Relaxed structures from a DFT study of Ge on Hf's site in HfZrO4 (P-1)

They can include metastable forms and reference structures, such as a clean host or a free molecule. Learned potentials proposed many of the starting structures, and made any amorphous part.

A periodic cell (GeHf23O96Zr24, charge -1, atomic moments summing to 0.8 μB), relaxed in r2SCAN:
144
Lattice="4.2063 -10.4216 -5.2528 -4.2767 -10.3946 5.2606 -6.9153 -0.0147 -10.4522" pbc="T T T"
Zr -3.562 -10.605 -14.179
O -2.618 -9.204 -12.822
O -4.359 -11.344 -12.264
O -4.336 -6.134 -12.265
Zr -0.953 -10.181 -11.994
Hf -3.163 -12.81 -11.557
Hf -3.12 -7.631 -11.57
O -4.867 -13.902 -11.25
O -4.874 -8.685 -11.257
O -6.772 -16.852 -10.6
O -6.719 -11.7 -10.557
O -1.591 -11.698 -10.581
O -6.703 -6.5 -10.565
O -6.657 -1.318 -10.566
O -2.027 -9.137 -10.307
O -3.886 -6.961 -9.653
O -3.904 -12.166 -9.644
Ge -5.373 -18.45 -9.495
Hf -5.63 -13.24 -9.358
Hf -5.602 -8.036 -9.378
Hf -0.468 -8.034 -9.37
Hf -5.595 -2.83 -9.365
Zr -7.821 -15.895 -8.917
Zr -2.719 -15.83 -8.931
Zr -7.849 -10.641 -8.916
Zr -2.706 -10.647 -8.939
Zr -7.827 -5.437 -8.928
Zr -2.69 -5.449 -8.945
O -4.46 -14.764 -8.662
O 0.693 -9.555 -8.675
O -4.436 -9.549 -8.655
O -4.418 -4.343 -8.659
O -1.125 -11.782 -7.964
O -6.229 -6.569 -7.956
O -1.107 -6.575 -7.956
O -6.3 -16.954 -7.867
O -6.256 -11.768 -7.945
O -6.219 -1.382 -7.948
O -6.758 -14.255 -7.708
O -1.631 -14.268 -7.73
O -6.738 -9.059 -7.717
O -1.607 -9.067 -7.714
O -6.73 -3.864 -7.712
O -3.438 -16.489 -7.019
O -8.566 -11.284 -6.994
O -3.425 -11.291 -7.013
O 1.704 -11.301 -7.047
O -8.539 -6.092 -7.004
O -3.41 -6.088 -7.019
Zr -5.196 -15.424 -6.736
Zr -5.157 -10.198 -6.736
Zr -0.02 -10.195 -6.748
Zr -5.137 -4.979 -6.743
Hf -2.286 -18.011 -6.317
Hf -7.4 -12.801 -6.299
Hf -2.266 -12.812 -6.305
Hf -7.332 -7.587 -6.332
Hf -2.241 -7.602 -6.311
O 1.147 -8.667 -6.054
O -4.001 -19.079 -6.016
O -9.109 -13.884 -6.005
O -3.985 -13.877 -6.027
O -9.075 -8.671 -5.993
O -3.965 -8.673 -6.029
O -3.946 -3.465 -6.033
O -0.711 -16.9 -5.351
O -5.83 -16.9 -5.296
O -5.827 -11.693 -5.328
O -0.693 -11.694 -5.343
O -5.794 -6.48 -5.339
O -0.681 -6.487 -5.343
O -6.307 -14.343 -5.094
O -1.165 -14.339 -5.111
O -6.281 -9.135 -5.104
O -1.161 -9.138 -5.107
O -6.261 -3.925 -5.095
O -1.137 -3.93 -5.118
O -3.024 -17.358 -4.414
O -8.145 -12.153 -4.393
O -3.017 -12.154 -4.411
O 2.129 -12.146 -4.439
O -8.06 -6.971 -4.407
O 2.128 -6.961 -4.438
O -2.999 -6.948 -4.412
O -2.982 -1.738 -4.429
Hf -4.737 -13.231 -4.131
Hf 0.417 -13.22 -4.144
Hf -4.719 -8.023 -4.128
Hf 0.419 -8.03 -4.145
Hf -4.697 -2.81 -4.133
Zr -1.832 -15.843 -3.697
Zr -6.966 -10.627 -3.689
Zr -1.816 -10.638 -3.702
Zr -1.799 -5.427 -3.707
O -3.566 -14.739 -3.42
O 1.569 -14.745 -3.448
O -8.703 -9.503 -3.405
O -3.551 -9.536 -3.424
O 1.572 -9.548 -3.444
O -3.534 -4.327 -3.425
O -0.248 -16.974 -2.742
O -5.37 -11.76 -2.717
O -0.243 -11.773 -2.728
O -5.343 -6.556 -2.717
O -0.227 -6.568 -2.733
O -0.764 -19.457 -2.527
O -5.869 -14.251 -2.474
O -0.736 -14.259 -2.49
O -0.73 -9.059 -2.492
O -5.856 -9.047 -2.483
O -0.704 -3.85 -2.499
O -2.56 -16.491 -1.788
O -7.681 -11.273 -1.783
O -2.542 -11.285 -1.782
O -2.524 -6.077 -1.785
Zr -4.278 -15.392 -1.497
Zr 0.84 -15.392 -1.511
Zr -4.272 -10.185 -1.504
Zr 0.869 -10.193 -1.523
Zr -4.249 -4.978 -1.497
Zr 0.893 -4.99 -1.533
Hf -1.363 -18.013 -1.055
Hf -6.507 -12.78 -1.069
Hf -1.365 -12.801 -1.071
Hf -1.35 -7.596 -1.08
Hf -1.331 -2.384 -1.072
O -3.091 -13.868 -0.788
O -3.076 -8.668 -0.794
O -3.054 -3.459 -0.795
O -4.936 -11.682 -0.092
O -0.38 -19.604 0.035
O -0.282 -14.316 0.133
O -5.399 -9.126 0.127
O -0.275 -9.13 0.125
O -0.244 -3.93 0.118
O -2.131 -12.135 0.823
O -2.107 -6.94 0.816
Hf -3.834 -13.232 1.116
Hf -3.83 -8.014 1.106
Zr -6.058 -10.619 1.548
O -2.663 -14.737 1.816
O -2.65 -9.511 1.832
O -4.475 -11.754 2.527
Zr -3.409 -10.175 3.744

A periodic cell (GeHf23O96Zr24, charge +2), relaxed in r2SCAN:
144
Lattice="4.2063 -10.4216 -5.2528 -4.2767 -10.3946 5.2606 -6.9153 -0.0147 -10.4522" pbc="T T T"
Zr -3.601 -10.671 -14.224
O -2.415 -9.251 -12.891
O -4.303 -11.305 -12.293
O -4.271 -6.062 -12.261
Zr -0.877 -10.33 -11.812
Hf -3.17 -12.837 -11.565
Hf -3.144 -7.568 -11.548
O -4.88 -13.892 -11.282
O -4.801 -8.705 -11.282
O -6.695 -16.886 -10.617
O -6.719 -11.706 -10.576
O -6.684 -6.491 -10.578
O -6.699 -1.257 -10.575
O -1.599 -11.751 -10.536
O -2.043 -9.169 -10.321
Ge -5.69 -18.133 -9.663
O -3.927 -12.165 -9.666
O -3.889 -6.937 -9.686
O -4.001 -17.394 -9.648
Hf -5.645 -13.239 -9.381
Hf -5.605 -8.029 -9.378
Hf -0.481 -8.041 -9.378
Hf -5.58 -2.814 -9.362
Zr -2.691 -5.426 -8.952
Zr -2.745 -15.862 -8.937
Zr -7.897 -15.836 -8.947
Zr -2.736 -10.661 -8.916
Zr -7.853 -10.636 -8.933
Zr -7.815 -5.439 -8.944
O -4.474 -14.769 -8.68
O -4.448 -9.539 -8.653
O 0.683 -9.546 -8.678
O -4.404 -4.299 -8.651
O -5.443 -19.606 -8.453
O -6.353 -17.15 -8.102
O -6.277 -11.782 -7.953
O -1.137 -11.802 -7.957
O -6.231 -6.571 -7.961
O -1.124 -6.578 -7.988
O -6.195 -1.388 -7.928
O -6.763 -14.286 -7.727
O -1.643 -14.301 -7.743
O -6.758 -9.056 -7.712
O -1.622 -9.075 -7.722
O -6.733 -3.874 -7.722
O 1.687 -11.312 -7.068
O -3.473 -16.531 -7.043
O -8.576 -11.277 -7.016
O -3.448 -11.311 -7.02
O -8.561 -6.121 -7.029
O -3.431 -6.095 -7.04
Zr -5.168 -15.395 -6.761
Zr -5.163 -10.192 -6.753
Zr -0.042 -10.208 -6.762
Zr -5.151 -4.993 -6.746
Hf -2.29 -18.028 -6.319
Hf -7.403 -12.798 -6.316
Hf -2.25 -12.822 -6.324
Hf -7.37 -7.604 -6.318
Hf -2.257 -7.605 -6.325
O 1.159 -8.695 -6.054
O -3.987 -19.149 -6.02
O -9.104 -13.858 -5.996
O -3.973 -13.92 -6.041
O -3.991 -8.672 -6.033
O -3.957 -3.466 -6.037
O -9.112 -8.674 -5.866
O -5.845 -16.898 -5.376
O -0.716 -16.912 -5.362
O -0.695 -11.702 -5.352
O -0.688 -6.493 -5.359
O -5.79 -11.721 -5.335
O -5.872 -6.513 -5.326
O -6.308 -14.332 -5.107
O -1.17 -14.35 -5.135
O -6.315 -9.168 -5.089
O -1.16 -9.138 -5.116
O -6.27 -3.949 -5.102
O -1.152 -3.922 -5.129
O 2.111 -12.147 -4.46
O 2.11 -6.91 -4.484
O -3.024 -1.706 -4.472
O -3.044 -17.365 -4.44
O -3.007 -12.173 -4.431
O -8.174 -12.022 -4.429
O -3.013 -6.948 -4.429
Hf 0.388 -13.226 -4.167
Hf 0.414 -8.028 -4.156
Hf -4.698 -13.28 -4.146
Hf -4.715 -8.024 -4.131
Hf -4.703 -2.852 -4.117
Zr -1.834 -15.855 -3.728
Zr -6.773 -10.721 -3.726
Zr -1.823 -10.64 -3.717
Zr -1.795 -5.439 -3.716
O 1.582 -14.731 -3.462
O -3.565 -14.768 -3.43
O -3.572 -9.547 -3.426
O 1.622 -9.512 -3.443
O -3.524 -4.338 -3.428
O -0.262 -16.977 -2.75
O -5.333 -11.797 -2.736
O -0.229 -11.761 -2.743
O -5.363 -6.586 -2.719
O -0.202 -6.561 -2.74
O -0.762 -19.48 -2.483
O -5.869 -14.262 -2.482
O -0.741 -14.252 -2.527
O -5.893 -9.09 -2.49
O -0.708 -9.059 -2.508
O -0.708 -3.853 -2.507
O -7.668 -11.258 -1.877
O -2.565 -16.492 -1.81
O -2.543 -11.287 -1.8
O -2.521 -6.097 -1.807
Zr 0.851 -15.363 -1.58
Zr -4.284 -15.397 -1.502
Zr -4.248 -10.176 -1.487
Zr 0.873 -10.197 -1.539
Zr -4.247 -4.998 -1.509
Zr 0.878 -4.963 -1.524
Hf -1.427 -18.021 -1.103
Hf -6.507 -12.817 -1.059
Hf -1.376 -12.797 -1.094
Hf -1.339 -7.592 -1.095
Hf -1.348 -2.392 -1.103
O -3.095 -13.876 -0.795
O -3.052 -8.683 -0.786
O -3.059 -3.469 -0.808
O -4.952 -11.683 -0.108
O -0.292 -14.341 0.092
O -5.382 -9.121 0.139
O -0.232 -9.123 0.106
O -0.23 -3.905 0.112
O -0.306 -19.403 0.174
O -2.139 -12.12 0.8
O -2.102 -6.927 0.791
Hf -3.85 -13.206 1.1
Hf -3.817 -8.003 1.102
Zr -6.067 -10.62 1.542
O -2.678 -14.705 1.826
O -2.632 -9.473 1.864
O -4.48 -11.749 2.516
Zr -3.386 -10.163 3.751

A periodic cell (GeHf11O48Zr12, charge +2), relaxed in r2SCAN:
72
Lattice="-6.0065 5.1987 -5.2178 -6.0416 -5.2094 -5.2139 -3.3502 0.0228 10.493" pbc="T T T"
O -8.567 -0.92 -7.058
Zr -10.253 0.154 -6.645
Hf -7.355 -2.315 -6.274
Hf -7.329 2.79 -6.302
O -9.034 1.677 -5.998
O -10.933 -1.314 -5.291
O -11.371 1.265 -5.052
O -6.235 1.373 -5.078
O -6.078 -3.846 -4.969
O -8.148 3.54 -4.491
O -8.156 -1.717 -4.417
Hf -9.827 -2.82 -4.094
Hf -9.791 2.373 -4.147
Ge -4.899 -3.084 -3.765
Zr -12.056 -0.215 -3.66
Zr -6.901 -0.211 -3.745
O -8.594 0.906 -3.404
O -5.31 -1.559 -2.836
O -10.466 -1.341 -2.689
O -5.352 3.795 -2.69
O -5.757 1.275 -2.465
O -10.899 1.371 -2.496
O -5.886 -3.942 -2.37
O -2.566 -1.041 -2.002
O -7.575 -0.869 -1.787
O -7.67 4.277 -1.776
O -12.723 -0.787 -1.687
Zr -9.324 0.215 -1.496
Zr -4.186 0.199 -1.512
Zr -14.472 0.181 -1.404
Hf -6.449 2.78 -1.052
Hf -6.476 -2.387 -1.025
O -2.963 1.625 -0.759
O -8.201 1.765 -0.763
O -8.159 -3.469 -0.715
O -4.888 -1.273 -0.138
O -9.997 -1.228 -0.067
O -10.536 1.334 0.132
O -5.346 1.296 0.141
O -7.235 3.509 0.833
O -12.341 -1.704 0.862
O -7.178 -1.718 0.859
Hf -8.926 2.398 1.138
Hf -8.888 -2.748 1.159
Zr -11.155 -0.187 1.546
Zr -6.006 -0.17 1.542
Zr -0.93 -0.269 1.57
O -7.753 0.897 1.803
O -7.755 -4.277 1.923
O -12.986 0.889 1.882
O -2.578 0.93 1.885
O -9.587 -1.325 2.513
O -4.372 -1.329 2.508
O -9.478 3.904 2.602
O -10.063 1.387 2.758
O -4.898 1.379 2.777
O -10.069 -3.849 2.858
O -6.655 -0.772 3.469
Zr -8.437 0.267 3.753
Zr -3.324 0.277 3.756
Hf -5.428 -2.342 4.023
O -7.271 -3.233 4.246
Hf -5.53 2.852 4.19
O -7.275 1.818 4.446
O -9.318 -1.071 5.061
O -9.141 3.984 5.196
O -4.2 -1.221 5.262
O -7.088 -2.356 5.449
O -4.429 1.374 5.406
Hf -8.008 2.411 6.366
Zr -4.999 -0.029 6.885
O -6.835 0.833 7.006

A periodic cell (GeHf11O48Zr12, charge +2), relaxed in HSE06:
72
Lattice="-6.0065 5.1987 -5.2178 -6.0416 -5.2094 -5.2139 -3.3502 0.0228 10.493" pbc="T T T"
O -8.598 -0.93 -7.111
Zr -10.28 0.175 -6.711
Hf -7.39 2.772 -6.313
O -9.063 1.664 -6.01
O -10.926 -1.329 -5.334
O -11.367 1.22 -5.064
O -6.268 1.338 -5.107
O -8.145 -1.724 -4.501
O -8.157 3.549 -4.487
Hf -9.802 -2.869 -4.143
Hf -9.793 2.368 -4.139
Ge -4.647 -2.885 -3.918
Zr -6.91 -0.264 -3.776
Zr -11.948 -0.29 -3.698
O -8.591 0.879 -3.41
O -5.325 -1.562 -2.868
O -10.475 -1.371 -2.732
O -5.354 3.803 -2.724
O -10.888 1.315 -2.495
O -5.783 1.26 -2.486
O -5.859 -3.958 -2.414
O -2.586 -1.007 -1.972
O -7.634 -0.968 -1.872
O -7.696 4.232 -1.863
O -12.804 -0.847 -1.8
Zr -14.589 0.082 -1.482
Zr -9.318 0.201 -1.531
Zr -4.212 0.187 -1.523
Hf -6.503 -2.452 -1.065
Hf -6.461 2.78 -1.092
O -2.939 1.579 -0.767
O -8.17 1.693 -0.767
O -8.153 -3.63 -0.618
O -4.941 -1.304 -0.173
O -10.04 -1.285 -0.121
O -10.544 1.273 0.09
O -5.338 1.266 0.112
O -12.384 -1.688 0.799
O -7.283 -1.677 0.777
O -7.27 3.59 0.772
Hf -9.029 -2.733 1.092
Hf -8.948 2.381 1.081
Zr -11.206 -0.183 1.515
Zr -6.064 -0.207 1.499
Zr -0.887 -0.221 1.569
O -7.74 0.939 1.804
O -12.954 0.951 1.84
O -2.529 0.951 1.899
O -7.546 -4.043 2.042
O -4.473 -1.356 2.475
O -9.643 -1.303 2.469
O -9.56 3.893 2.499
O -10.074 -3.91 2.74
O -4.893 1.342 2.731
O -10.082 1.375 2.722
O -7.456 -3.388 3.326
O -6.74 -0.795 3.416
Zr -3.36 0.218 3.715
Zr -8.486 0.265 3.711
Hf -5.581 -2.377 4.025
Hf -10.692 -2.322 4.141
Hf -5.59 2.809 4.14
O -7.32 1.779 4.439
O -9.275 -1.108 5.023
O -4.152 -1.275 5.121
O -9.198 3.993 5.165
O -9.168 -3.749 5.444
O -4.51 1.287 5.355
O -6.614 -1.956 5.834
Hf -8.04 2.39 6.349
Zr -5.216 -0.245 6.724
O -6.864 0.863 7.029

A periodic cell (GeHf11O48Zr12), relaxed in HSE06:
72
Lattice="-6.0065 5.1987 -5.2178 -6.0416 -5.2094 -5.2139 -3.3502 0.0228 10.493" pbc="T T T"
O -8.583 -0.871 -7.084
Zr -10.294 0.25 -6.703
Hf -7.354 -2.345 -6.311
Hf -7.344 2.819 -6.291
O -9.048 1.709 -5.985
O -10.943 -1.269 -5.316
O -6.242 1.266 -5.096
O -11.348 1.289 -5
O -6.114 -3.805 -4.936
O -8.139 -1.681 -4.47
O -8.087 3.511 -4.428
Hf -9.831 -2.816 -4.105
Hf -9.759 2.378 -4.097
Zr -6.872 -0.29 -3.71
Zr -12.053 -0.213 -3.659
O -8.582 0.874 -3.374
O -5.332 -1.67 -2.9
O -10.472 -1.346 -2.699
O -5.344 3.784 -2.712
O -5.787 1.252 -2.466
O -10.9 1.341 -2.428
O -6.004 -4.107 -2.225
O -12.779 -0.856 -1.758
O -7.594 -0.922 -1.827
O -2.526 -0.905 -1.835
O -7.713 4.235 -1.813
Zr -9.325 0.208 -1.492
Zr -4.191 0.223 -1.488
Zr -14.479 0.25 -1.429
Hf -6.467 -2.462 -1.082
Hf -6.46 2.805 -1.071
O -3.001 1.693 -0.77
O -8.228 -3.485 -0.731
O -8.16 1.69 -0.741
O -4.912 -1.269 -0.159
O -10.047 -1.246 -0.079
O -5.337 1.284 0.147
O -10.501 1.299 0.166
O -12.384 -1.672 0.834
O -7.232 -1.715 0.811
O -7.215 3.507 0.815
Hf -8.948 -2.795 1.145
Hf -8.925 2.399 1.133
Zr -11.228 -0.156 1.548
Zr -6.037 -0.227 1.517
Zr -0.853 -0.179 1.571
O -7.731 0.908 1.844
O -2.591 0.917 1.847
O -13.029 1.047 1.84
O -7.743 -4.279 1.891
O -9.629 -1.304 2.513
O -4.462 -1.335 2.49
O -9.561 3.885 2.538
O -10.061 -3.847 2.847
O -10.059 1.371 2.773
O -4.915 1.355 2.766
O -6.762 -0.871 3.417
Zr -8.463 0.246 3.729
Zr -3.34 0.231 3.723
Hf -5.554 -2.364 4.14
Hf -5.556 2.834 4.174
O -7.297 -3.407 4.504
O -7.281 1.75 4.466
O -4.047 -1.255 5.14
O -9.094 -1.25 5.111
O -9.133 3.997 5.159
O -4.489 1.295 5.413
O -6.393 -1.701 6.032
Ge -7.919 -2.736 6.19
Hf -8.034 2.39 6.362
Zr -5.149 -0.216 6.788
O -6.835 0.91 7.095

A periodic cell (GeHf11O48Zr12, charge -1, net moment 1 μB), relaxed in HSE06:
72
Lattice="-6.0065 5.1987 -5.2178 -6.0416 -5.2094 -5.2139 -3.3502 0.0228 10.493" pbc="T T T"
O -8.564 -0.875 -7.053
Zr -10.287 0.237 -6.716
Hf -7.356 -2.396 -6.283
Hf -7.343 2.82 -6.286
O -9.062 1.73 -5.998
O -10.952 -1.262 -5.319
O -6.364 -4.012 -5.201
O -6.249 1.282 -5.085
O -11.355 1.284 -5.023
O -8.133 -1.726 -4.42
O -8.071 3.496 -4.412
Hf -9.84 -2.822 -4.128
Hf -9.767 2.384 -4.098
Zr -6.871 -0.282 -3.686
Zr -12.06 -0.212 -3.657
O -8.602 0.877 -3.375
O -10.495 -1.347 -2.708
O -5.324 3.849 -2.721
O -5.371 -1.307 -2.626
O -5.81 1.355 -2.476
O -10.923 1.347 -2.441
O -5.937 -3.991 -2.324
O -12.794 -0.863 -1.755
O -7.696 -0.938 -1.802
O -2.508 -0.869 -1.808
O -7.68 4.281 -1.802
Zr -14.539 0.232 -1.456
Zr -9.345 0.209 -1.496
Zr -4.257 0.193 -1.509
Hf -6.441 -2.4 -1.077
Hf -6.463 2.828 -1.08
O -8.173 1.714 -0.753
O -3.08 1.751 -0.809
O -8.198 -3.484 -0.747
O -10.043 -1.266 -0.086
O -4.884 -1.269 -0.063
O -5.381 1.269 0.142
O -10.489 1.279 0.167
O -12.351 -1.716 0.849
O -7.223 -1.706 0.821
O -7.216 3.501 0.829
Hf -8.941 -2.8 1.117
Hf -8.922 2.389 1.134
Zr -6.032 -0.22 1.55
Zr -0.849 -0.155 1.523
Zr -11.17 -0.215 1.573
O -7.739 0.893 1.847
O -2.614 0.897 1.825
O -7.744 -4.278 1.886
O -12.899 0.933 1.857
O -9.59 -1.327 2.519
O -4.447 -1.342 2.524
O -9.562 3.882 2.542
O -10.079 -3.835 2.738
O -10.05 1.369 2.783
O -4.922 1.354 2.756
O -6.76 -0.885 3.456
Zr -3.326 0.241 3.719
Zr -8.488 0.233 3.76
Hf -5.526 -2.367 4.141
Hf -5.575 2.831 4.164
O -7.279 -3.464 4.508
O -7.283 1.736 4.467
O -4.01 -1.252 5.139
O -9.197 -1.194 5.109
O -9.09 3.93 5.157
O -4.478 1.288 5.368
O -6.274 -1.747 6.065
Ge -7.724 -2.838 6.221
Hf -8.042 2.404 6.369
Zr -5.133 -0.177 6.797
O -6.859 0.876 7.065

A periodic cell (GeHf11O48Zr12, charge -2), relaxed in HSE06:
72
Lattice="-6.0065 5.1987 -5.2178 -6.0416 -5.2094 -5.2139 -3.3502 0.0228 10.493" pbc="T T T"
O -8.55 -0.9 -7.023
Zr -10.262 0.236 -6.735
Hf -7.35 -2.404 -6.278
Hf -7.331 2.835 -6.282
O -9.054 1.741 -5.999
O -6.453 -4.07 -5.263
O -10.946 -1.257 -5.316
O -6.253 1.32 -5.075
O -11.348 1.29 -5.021
O -8.129 -1.748 -4.389
O -8.063 3.499 -4.406
Hf -9.839 -2.821 -4.126
Hf -9.775 2.394 -4.096
Zr -6.892 -0.26 -3.679
Zr -12.054 -0.212 -3.663
O -8.605 0.882 -3.379
O -10.496 -1.349 -2.711
O -5.311 3.864 -2.722
O -5.439 -1.201 -2.531
O -10.919 1.34 -2.451
O -5.811 1.393 -2.48
O -5.944 -3.99 -2.308
O -7.75 -0.954 -1.796
O -12.792 -0.88 -1.766
O -2.511 -0.859 -1.798
O -7.669 4.286 -1.803
Zr -9.356 0.211 -1.49
Zr -4.262 0.204 -1.503
Zr -14.525 0.252 -1.461
Hf -6.446 -2.39 -1.07
Hf -6.456 2.837 -1.081
O -8.205 -3.478 -0.762
O -8.164 1.717 -0.763
O -3.106 1.781 -0.818
O -10.045 -1.278 -0.095
O -4.871 -1.269 -0.036
O -5.389 1.262 0.143
O -10.471 1.265 0.164
O -7.218 -1.716 0.828
O -7.199 3.484 0.833
O -12.328 -1.75 0.855
Hf -8.95 -2.805 1.107
Hf -8.923 2.397 1.123
Zr -0.842 -0.149 1.515
Zr -11.163 -0.227 1.584
Zr -6.029 -0.22 1.56
O -7.759 -4.311 1.838
O -7.741 0.888 1.835
O -2.625 0.881 1.813
O -12.844 0.841 1.881
O -9.569 -1.33 2.513
O -4.453 -1.346 2.537
O -9.56 3.88 2.546
O -10.068 -3.818 2.711
O -4.928 1.349 2.751
O -10.047 1.375 2.786
O -6.764 -0.872 3.469
Zr -3.325 0.231 3.719
Zr -8.5 0.247 3.758
Hf -5.549 -2.379 4.16
Hf -5.575 2.826 4.16
O -7.252 -3.499 4.432
O -7.287 1.738 4.462
O -3.941 -1.253 5.127
O -9.287 -1.112 5.081
O -9.065 3.932 5.163
O -4.484 1.272 5.352
O -6.168 -1.768 6.063
Ge -7.78 -2.817 6.293
Hf -8.038 2.411 6.375
Zr -5.125 -0.192 6.787
O -6.872 0.855 7.056

A periodic cell (GeHf11O48Zr12, charge +1, net moment 1 μB), relaxed in HSE06:
72
Lattice="-6.0065 5.1987 -5.2178 -6.0416 -5.2094 -5.2139 -3.3502 0.0228 10.493" pbc="T T T"
O -8.565 -0.871 -7.065
Zr -10.229 0.215 -6.693
Hf -7.327 -2.357 -6.296
Hf -7.34 2.795 -6.316
O -9.052 1.697 -5.987
O -10.918 -1.27 -5.319
O -6.246 1.255 -5.098
O -11.373 1.277 -5.049
O -6.129 -3.836 -4.93
O -8.124 -1.682 -4.456
O -8.102 3.477 -4.428
Hf -9.824 -2.8 -4.091
Hf -9.792 2.368 -4.102
Zr -6.882 -0.279 -3.702
Zr -12.059 -0.216 -3.664
O -8.598 0.866 -3.393
O -5.382 -1.797 -2.885
O -10.466 -1.333 -2.69
O -5.352 3.799 -2.731
O -5.773 1.247 -2.461
O -10.916 1.353 -2.449
O -6.077 -4.071 -2.244
O -12.779 -0.857 -1.761
O -7.588 -0.865 -1.798
O -2.521 -0.906 -1.821
O -7.62 4.346 -1.792
Zr -9.345 0.229 -1.495
Zr -4.159 0.254 -1.466
Zr -14.478 0.234 -1.439
Hf -6.439 2.805 -1.072
Hf -6.501 -2.376 -1.016
O -8.177 1.745 -0.78
O -2.988 1.71 -0.764
O -8.223 -3.454 -0.731
O -10.045 -1.234 -0.067
O -4.911 -1.247 -0.139
O -10.505 1.301 0.156
O -5.332 1.304 0.152
O -12.382 -1.669 0.844
O -7.231 -1.694 0.842
O -7.201 3.503 0.81
Hf -8.918 2.409 1.122
Hf -8.954 -2.796 1.161
Zr -11.207 -0.164 1.54
Zr -6.019 -0.195 1.543
Zr -0.907 -0.239 1.495
O -7.73 0.914 1.84
O -2.611 0.895 1.826
O -7.746 -4.284 1.884
O -13.09 1.025 1.861
O -9.627 -1.305 2.526
O -4.441 -1.33 2.501
O -9.561 3.879 2.529
O -10.066 1.361 2.762
O -4.909 1.367 2.777
O -10.057 -3.85 2.851
O -6.749 -0.854 3.43
Zr -8.456 0.248 3.731
Zr -3.342 0.249 3.731
Hf -5.551 -2.356 4.139
Hf -5.556 2.841 4.182
O -7.303 -3.411 4.5
O -7.28 1.752 4.471
O -9.07 -1.259 5.132
O -4.041 -1.244 5.135
O -9.149 3.97 5.139
O -4.48 1.3 5.415
O -6.386 -1.717 6.046
Ge -7.923 -2.741 6.165
Hf -8.03 2.385 6.363
Zr -5.149 -0.22 6.788
O -6.836 0.899 7.102

A periodic cell (GeHf11O48Zr12, charge +2), relaxed in DD-RSH-CAM:
72
Lattice="-6.0065 5.1987 -5.2178 -6.0416 -5.2094 -5.2139 -3.3502 0.0228 10.493" pbc="T T T"
O -8.616 -0.946 -7.133
Zr -10.28 0.173 -6.702
Hf -7.354 -2.332 -6.359
Hf -7.396 2.771 -6.304
O -9.053 1.647 -5.991
O -10.939 -1.329 -5.335
O -11.355 1.223 -5.052
O -6.254 1.355 -5.093
O -8.158 -1.712 -4.514
O -8.167 3.558 -4.498
Hf -9.796 -2.868 -4.135
Hf -9.789 2.367 -4.135
Ge -4.635 -2.891 -3.924
Zr -6.914 -0.266 -3.779
Zr -11.956 -0.29 -3.7
O -8.578 0.888 -3.392
O -5.344 -1.587 -2.891
O -10.491 -1.366 -2.74
O -5.367 3.793 -2.725
O -5.765 1.244 -2.476
O -10.872 1.316 -2.485
O -5.859 -3.991 -2.388
O -2.59 -1.015 -1.987
O -7.642 -0.979 -1.891
O -7.71 4.215 -1.876
O -12.825 -0.869 -1.829
Zr -14.593 0.079 -1.485
Zr -9.315 0.2 -1.531
Zr -4.199 0.19 -1.514
Hf -6.504 -2.456 -1.076
Hf -6.466 2.775 -1.093
O -2.935 1.572 -0.752
O -8.164 1.677 -0.753
O -8.145 -3.637 -0.608
O -4.95 -1.305 -0.188
O -10.049 -1.288 -0.13
O -10.534 1.273 0.1
O -5.325 1.268 0.121
O -12.398 -1.657 0.773
O -7.288 -1.664 0.756
O -7.275 3.596 0.753
Hf -9.022 -2.726 1.087
Hf -8.947 2.382 1.08
Zr -11.208 -0.181 1.517
Zr -6.07 -0.207 1.493
Zr -0.891 -0.228 1.583
O -7.73 0.955 1.817
O -12.946 0.965 1.87
O -2.521 0.958 1.914
O -7.532 -4.026 2.057
O -4.49 -1.352 2.467
O -9.659 -1.303 2.454
O -9.568 3.9 2.493
O -10.058 -3.909 2.748
O -4.879 1.339 2.74
O -10.067 1.376 2.732
O -7.43 -3.42 3.342
O -6.757 -0.81 3.389
Zr -3.354 0.221 3.718
Zr -8.481 0.275 3.708
Hf -5.585 -2.37 4.024
Hf -5.592 2.811 4.137
O -7.301 1.757 4.463
O -9.318 -1.075 4.996
O -4.165 -1.266 5.118
O -9.214 4.004 5.16
O -4.497 1.296 5.361
O -9.147 -3.749 5.452
O -6.624 -1.96 5.812
Hf -8.032 2.387 6.355
Zr -5.201 -0.23 6.73
O -6.841 0.881 7.053
